Relaxed structures: I41/a SrZnF4(101) on Fd-3m Ge(111)

2 cells of SrZnF4(101) on 5 of Ge(111), with [11-1] along [1-21]; the film is strained by +4.0% and −3.8% in the plane and −0.1% along its normal. The learned potential PET-MAD placed the film on the substrate, for up to three pairs of terminations. DFT then relaxed up to 6 Å on each side of the interface, with the rest of the substrate held and the rest of the film rigid, and the same atoms of each slab alone.

The interface (64 F, 70 Ge, 5 H, 16 Sr and 16 Zn atoms), relaxed in r2SCAN+rVV10:
171
Lattice="0 6.9296 0 -10.002 -3.4648 0 0 0 57.6" pbc="T T F"
H -7.991 -2.309 7.16
H -9.992 1.156 7.16
H -5.991 1.156 7.16
H -1.99 1.156 7.16
H -3.99 4.621 7.16
Ge -7.993 -2.308 8.702
Ge -9.993 1.157 8.702
Ge -5.992 1.157 8.702
Ge -1.992 1.157 8.702
Ge -3.992 4.622 8.702
Ge -9.994 -1.153 9.481
Ge -5.993 -1.153 9.481
Ge -7.994 2.312 9.481
Ge -3.993 2.312 9.481
Ge -1.992 5.776 9.481
Ge -9.995 -1.154 11.926
Ge -5.994 -1.154 11.926
Ge -7.994 2.31 11.926
Ge -3.993 2.311 11.926
Ge -1.993 5.775 11.926
Ge -7.995 0 12.748
Ge -3.994 0 12.748
Ge -9.995 3.465 12.748
Ge -5.994 3.465 12.748
Ge -1.993 3.465 12.748
Ge -8.002 0 15.197
Ge -4.001 0 15.197
Ge 0 0 15.197
Ge -6.001 3.465 15.197
Ge -2 3.465 15.197
Ge -8.002 -2.31 16.014
Ge -6.001 1.155 16.014
Ge -2 1.155 16.014
Ge -4.001 4.62 16.014
Ge 0 4.62 16.014
Ge -8.002 -2.31 18.464
Ge -6.001 1.155 18.464
Ge -2 1.155 18.464
Ge -4.001 4.62 18.464
Ge 0 4.62 18.464
Ge -6.001 -1.155 19.281
Ge -8.002 2.31 19.281
Ge -4.001 2.31 19.281
Ge 0 2.31 19.281
Ge -2 5.775 19.281
Ge -6.001 -1.155 21.731
Ge -8.002 2.31 21.731
Ge -4.001 2.31 21.731
Ge 0 2.31 21.731
Ge -2 5.775 21.731
Ge -8.002 0 22.547
Ge -4.001 0 22.547
Ge 0 0 22.547
Ge -6.001 3.465 22.547
Ge -2 3.465 22.547
Ge -7.985 0 25.012
Ge -4.003 0.029 24.997
Ge -0.005 -0.002 24.989
Ge -6.009 3.447 25.006
Ge -1.996 3.474 24.975
Ge -8.014 -2.322 25.833
Ge -1.994 1.173 25.824
Ge -4.007 4.635 25.782
Ge -0.007 4.611 25.816
Ge -5.994 1.148 25.923
Ge -3.981 4.599 28.214
Ge -8.146 -2.325 28.274
Ge -9.955 1.047 28.253
Ge -1.905 1.32 28.262
Ge -5.995 1.223 28.416
Ge -1.954 5.856 28.84
Ge -6.055 -1.223 28.94
Ge -8.081 2.305 29.182
Ge -3.938 2.363 29.206
Ge -9.988 -1.141 29.483
F -6.083 -1.608 30.729
F -1.996 5.98 30.662
Zn -8.302 1.688 31.46
Zn -3.403 2.902 31.459
F -6.741 0.636 32.103
F -1.744 1.959 32.103
F -9.329 0.371 32.463
F -3.053 4.409 32.621
Sr -7.656 -1.498 32.818
F -4.285 1.83 32.803
F -8.049 3.044 32.826
Sr -2.748 -0.082 32.943
Sr -1.187 3.427 34.006
F -5.848 4.288 34.017
F -0.842 5.887 34.041
Sr -6.247 1.844 34.138
F -9.451 -1.84 34.493
F -4.503 -0.116 34.659
F -7.338 -0.212 34.9
F -2.204 1.371 34.94
Zn -9.793 3.394 35.334
Zn -4.741 5.05 35.39
F -2.987 4.31 35.56
F -8.089 2.553 35.666
F -5.04 2.308 36.186
F -0.139 3.893 36.163
Zn -3.387 1.348 36.446
Zn -8.427 -0.361 36.474
F -5.803 -1.963 36.954
F -0.802 -0.23 36.954
F -8.621 -2.078 37.323
F -3.62 -0.346 37.323
F -7.36 0.558 37.798
F -2.359 2.291 37.798
Sr -6.938 2.982 37.768
Sr -1.937 4.714 37.768
F -5.021 1.854 38.925
F -0.02 3.586 38.925
Sr -5.452 -0.569 38.963
Sr -0.451 1.163 38.963
F -8.782 2.753 39.396
F -3.781 4.486 39.396
F -6.599 4.38 39.773
F -1.598 6.112 39.773
Zn -8.918 1.025 40.217
Zn -3.917 2.757 40.217
F -7.216 0.23 40.595
F -2.215 1.962 40.595
F -9.268 -1.735 41.04
F -4.267 -0.003 41.04
Zn -7.569 -2.537 41.424
Zn -2.568 -0.804 41.424
F -9.9 1.042 41.862
F -4.899 2.774 41.862
F -7.717 2.658 42.231
F -2.716 4.391 42.231
F -6.456 -1.635 42.706
F -1.455 0.098 42.706
Sr -6.033 0.789 42.675
Sr -1.032 2.521 42.675
F -9.118 -2.072 43.833
F -4.117 -0.339 43.833
Sr -9.549 2.435 43.87
Sr -4.548 4.168 43.87
F -7.878 0.561 44.303
F -2.877 2.293 44.303
F -5.695 2.187 44.681
F -0.694 3.919 44.681
Zn -8.014 -1.168 45.125
Zn -3.012 0.564 45.125
F -6.353 -2.075 45.462
F -1.352 -0.343 45.462
F -8.461 2.788 46.039
F -3.46 4.52 46.039
Zn -6.793 1.838 46.174
Zn -1.792 3.57 46.174
F -9.279 -1.358 46.612
F -4.278 0.374 46.612
F -7.174 0.1 46.843
F -2.173 1.832 46.843
Sr -5.263 -1.593 47.6
Sr -0.262 0.139 47.6
F -5.765 2.78 47.591
F -0.764 4.513 47.591
Sr -8.76 -0.208 48.802
Sr -3.759 1.525 48.802
F -8.425 2.199 48.804
F -3.424 3.931 48.804
F -7.335 -2.212 48.933
F -2.334 -0.479 48.933
F -5.72 0.205 49.129
F -0.719 1.937 49.129
Zn -6.787 2.886 49.365
Zn -1.786 4.619 49.365
F -5.311 2.694 50.414
F -0.31 4.426 50.414

The strained slab of I41/a SrZnF4(101) alone (64 F, 16 Sr and 16 Zn atoms), relaxed in r2SCAN+rVV10:
96
Lattice="0 6.9296 0 -10.002 -3.4648 0 0 0 33.6" pbc="T T F"
F -5.992 4.552 7.212
F -0.99 6.285 7.212
Zn -9.546 2.587 8.285
Zn -4.545 4.319 8.284
F -5.669 0.139 8.478
F -0.665 1.87 8.479
Sr -7.588 -1.234 8.782
Sr -2.586 0.498 8.782
F -8.993 0.786 8.775
F -3.991 2.518 8.775
F -7.891 3.295 8.764
F -2.891 5.028 8.763
Sr -6.132 1.9 10.026
Sr -1.131 3.633 10.026
F -5.608 4.458 10.023
F -0.607 6.19 10.023
F -4.163 0.17 10.75
F -9.164 -1.562 10.751
F -7.008 -0.135 11.001
F -2.008 1.598 11.001
Zn -9.656 -3.259 11.503
Zn -4.656 -1.526 11.502
F -7.994 2.674 11.563
F -2.993 4.407 11.562
F -5.059 2.305 12.163
F -0.059 4.038 12.162
Zn -8.364 -0.336 12.389
Zn -3.362 1.396 12.389
F -5.806 -1.948 12.947
F -0.805 -0.215 12.947
F -8.624 -2.064 13.316
F -3.623 -0.331 13.316
F -7.363 0.573 13.791
F -2.362 2.305 13.791
Sr -6.941 2.996 13.761
Sr -1.94 4.729 13.761
F -5.024 1.868 14.918
F -0.023 3.601 14.918
Sr -5.455 -0.554 14.956
Sr -0.454 1.178 14.956
F -8.785 2.768 15.388
F -3.784 4.501 15.388
F -6.602 4.394 15.766
F -1.601 6.127 15.766
Zn -8.921 1.039 16.21
Zn -3.92 2.772 16.21
F -7.219 0.245 16.588
F -2.218 1.977 16.588
F -9.271 -1.721 17.033
F -4.27 0.012 17.033
Zn -7.572 -2.522 17.417
Zn -2.571 -0.79 17.417
F -9.902 1.057 17.855
F -4.902 2.789 17.855
F -7.72 2.673 18.223
F -2.719 4.405 18.223
F -6.458 -1.62 18.698
F -1.458 0.112 18.698
Sr -6.036 0.804 18.668
Sr -1.035 2.536 18.668
F -9.121 -2.057 19.825
F -4.12 -0.325 19.825
Sr -9.552 2.45 19.863
Sr -4.551 4.182 19.863
F -7.881 0.575 20.296
F -2.88 2.308 20.296
F -5.698 2.202 20.674
F -0.697 3.934 20.674
Zn -8.016 -1.154 21.117
Zn -3.015 0.579 21.117
F -6.356 -2.061 21.454
F -1.355 -0.328 21.454
F -8.464 2.802 22.032
F -3.463 4.535 22.032
Zn -6.796 1.852 22.167
Zn -1.795 3.585 22.167
F -9.282 -1.344 22.605
F -4.281 0.389 22.605
F -7.177 0.115 22.836
F -2.176 1.847 22.836
Sr -5.266 -1.579 23.593
Sr -0.265 0.154 23.593
F -5.768 2.795 23.584
F -0.766 4.527 23.584
Sr -8.763 -0.193 24.795
Sr -3.762 1.539 24.795
F -8.428 2.213 24.797
F -3.427 3.946 24.797
F -7.338 -2.197 24.926
F -2.337 -0.464 24.926
F -5.723 0.219 25.122
F -0.722 1.952 25.122
Zn -6.789 2.901 25.358
Zn -1.788 4.633 25.358
F -5.314 2.709 26.407
F -0.313 4.441 26.407
